Relaxed crystal structures

CsPO3 (Pbcm), relaxed in r2SCAN:
{"group": "Pbcm", "cell": {"a": 6.039, "b": 14.159, "c": 4.885}, "sites": [["Cs", "4d", 0.1918, 0.1148, 0.25], ["P", "4d", 0.2953, 0.814, 0.25], ["O", "4c", 0.7975, 0.25, 0], ["O", "4d", 0.1598, 0.9017, 0.25], ["O", "4d", 0.4595, 0.3178, 0.25]]}

CsWO2N (Pbcm), relaxed in r2SCAN:
{"group": "Pbcm", "cell": {"a": 5.778, "b": 12.347, "c": 5.969}, "sites": [["Cs", "4d", 0.0571, 0.1035, 0.25], ["W", "4d", 0.4702, 0.8324, 0.25], ["N", "4c", 0.4486, 0.25, 0], ["O", "4d", 0.1695, 0.8585, 0.25], ["O", "4d", 0.3727, 0.4543, 0.25]]}

CsMoO2N (Pbcm), relaxed in r2SCAN:
{"group": "Pbcm", "cell": {"a": 5.72, "b": 12.378, "c": 5.937}, "sites": [["Cs", "4d", 0.0631, 0.1031, 0.25], ["Mo", "4d", 0.4666, 0.832, 0.25], ["N", "4c", 0.4491, 0.25, 0], ["O", "4d", 0.1644, 0.8564, 0.25], ["O", "4d", 0.3774, 0.4531, 0.25]]}

CsReON2 (Pbcm), relaxed in r2SCAN:
{"group": "Pbcm", "cell": {"a": 5.484, "b": 12.624, "c": 6.025}, "sites": [["Cs", "4d", 0.0811, 0.0928, 0.25], ["Re", "4d", 0.4544, 0.8264, 0.25], ["N", "4c", 0.453, 0.25, 0], ["N", "4d", 0.1461, 0.839, 0.25], ["O", "4d", 0.417, 0.4542, 0.25]]}

CsReON2 (Pbcm), relaxed in r2SCAN:
{"group": "Pbcm", "cell": {"a": 5.745, "b": 12.528, "c": 5.955}, "sites": [["Cs", "4d", 0.0876, 0.0996, 0.25], ["Re", "4d", 0.4548, 0.8282, 0.25], ["N", "4c", 0.4587, 0.25, 0], ["O", "4d", 0.1543, 0.8579, 0.25], ["N", "4d", 0.3884, 0.4432, 0.25]]}

CsReN2S (Pbcm), relaxed in r2SCAN:
{"group": "Pbcm", "cell": {"a": 5.522, "b": 15.582, "c": 6.034}, "sites": [["Cs", "4d", 0.0716, 0.1142, 0.25], ["Re", "4d", 0.4491, 0.8082, 0.25], ["N", "4c", 0.4432, 0.25, 0], ["N", "4d", 0.1439, 0.8057, 0.25], ["S", "4d", 0.4353, 0.4428, 0.25]]}

CsReN2S (Pbcm), relaxed in r2SCAN:
{"group": "Pbcm", "cell": {"a": 6.593, "b": 14.248, "c": 6.026}, "sites": [["Cs", "4d", 0.2533, 0.1008, 0.25], ["Re", "4d", 0.3604, 0.8188, 0.25], ["N", "4c", 0.5785, 0.25, 0], ["S", "4d", 0.0435, 0.865, 0.25], ["N", "4d", 0.4888, 0.4149, 0.25]]}

RbReN2S (Pbcm), relaxed in r2SCAN:
{"group": "Pbcm", "cell": {"a": 6.34, "b": 13.546, "c": 5.979}, "sites": [["Rb", "4d", 0.2434, 0.1021, 0.25], ["Re", "4d", 0.3752, 0.8224, 0.25], ["N", "4c", 0.5558, 0.25, 0], ["S", "4d", 0.0418, 0.8657, 0.25], ["N", "4d", 0.4749, 0.4256, 0.25]]}
